Relaxed surfaces of InZr3N2 (P63/mmc)

Miller indices refer to the conventional cell with roughly a = 3.3 Å, c = 20.4 Å. A slab's termination, or an adsorbate's site, needn't be the most stable one. Unless it was free, the lattice is the bulk crystal's, which may come from another functional.

A (0001) slab (2 In, 4 N and 6 Zr atoms), relaxed in RPBE with the first 6 atoms held:
12
Lattice="3.2894 0 0 -1.6447 2.8487 0 0 0 33.0056" pbc="T T F"
Zr 0 1.899 6.253
N 1.645 0.95 7.545
Zr 0 0 8.85
N 0 1.899 10.187
Zr 1.645 0.95 11.462
In 0 0 13.989
Zr 1.645 0.95 16.519
N 0 1.899 17.803
Zr 0 0 19.122
N 1.645 0.95 20.449
Zr 0 1.899 21.76
In 0 0 24.297

A (0001) slab with H added as an adsorbate (1 H, 8 In, 16 N and 24 Zr atoms), relaxed in RPBE with the first 24 atoms held:
49
Lattice="6.5788 0 0 -3.2894 5.6974 0 0 0 33.0056" pbc="T T F"
In 0 0 6.206
In 3.289 0 6.206
In -1.645 2.849 6.206
In 1.645 2.849 6.206
Zr 0 1.899 8.744
Zr 3.289 1.899 8.744
Zr -1.645 4.748 8.744
Zr 1.645 4.748 8.744
N 1.645 0.95 10.052
N 4.934 0.95 10.052
N 0 3.798 10.052
N 3.289 3.798 10.052
Zr 0 0 11.383
Zr 3.289 0 11.383
Zr -1.645 2.849 11.383
Zr 1.645 2.849 11.383
N 0 1.899 12.714
N 3.289 1.899 12.714
N -1.645 4.748 12.714
N 1.645 4.748 12.714
Zr 1.645 0.95 13.989
Zr 4.934 0.95 13.989
Zr 0 3.798 13.989
Zr 3.289 3.798 13.989
In 0 0 16.519
In -1.643 2.85 16.52
In 1.643 2.85 16.52
In 0 5.696 16.52
Zr 1.647 0.951 19.043
Zr 4.932 0.951 19.043
Zr 0 3.798 19.038
Zr 3.289 3.796 19.043
N 0 1.903 20.314
N 3.289 1.899 20.309
N -1.641 4.746 20.314
N 1.641 4.746 20.314
Zr 0 0 21.633
Zr -1.637 2.853 21.655
Zr 1.637 2.853 21.655
Zr 0 5.689 21.655
N 1.638 0.946 22.966
N 4.941 0.946 22.966
N 0 3.798 22.952
N 3.289 3.806 22.966
Zr 0 1.893 24.25
Zr 3.289 1.899 24.249
Zr -1.65 4.751 24.25
Zr 1.65 4.751 24.25
H 0 0 25.224

A (0001) slab with H added as an adsorbate (1 H, 8 In, 16 N and 24 Zr atoms), relaxed in RPBE with the first 24 atoms held:
49
Lattice="6.5788 0 0 -3.2894 5.6974 0 0 0 33.0056" pbc="T T F"
In 0 0 6.206
In 3.289 0 6.206
In -1.645 2.849 6.206
In 1.645 2.849 6.206
Zr 0 1.899 8.744
Zr 3.289 1.899 8.744
Zr -1.645 4.748 8.744
Zr 1.645 4.748 8.744
N 1.645 0.95 10.052
N 4.934 0.95 10.052
N 0 3.798 10.052
N 3.289 3.798 10.052
Zr 0 0 11.383
Zr 3.289 0 11.383
Zr -1.645 2.849 11.383
Zr 1.645 2.849 11.383
N 0 1.899 12.714
N 3.289 1.899 12.714
N -1.645 4.748 12.714
N 1.645 4.748 12.714
Zr 1.645 0.95 13.989
Zr 4.934 0.95 13.989
Zr 0 3.798 13.989
Zr 3.289 3.798 13.989
In 1.645 2.849 16.515
In -1.645 2.85 16.519
In -3.288 5.697 16.519
In -0.002 5.697 16.519
Zr 4.934 0.95 19.043
Zr 1.645 0.952 19.039
Zr 0.002 3.797 19.039
Zr 3.288 3.797 19.039
N -0.001 1.898 20.311
N 3.291 1.898 20.311
N -1.645 4.748 20.298
N 1.645 4.75 20.311
Zr -1.645 2.855 21.642
Zr -3.284 5.695 21.642
Zr -0.005 5.695 21.642
Zr 1.645 2.849 21.65
N 4.934 0.95 22.924
N 1.645 0.964 22.971
N 0.013 3.791 22.971
N 3.277 3.791 22.971
Zr -1.645 4.748 24.215
Zr -0.027 1.883 24.268
Zr 3.317 1.883 24.268
Zr 1.645 4.779 24.268
H 4.934 0.95 25.425
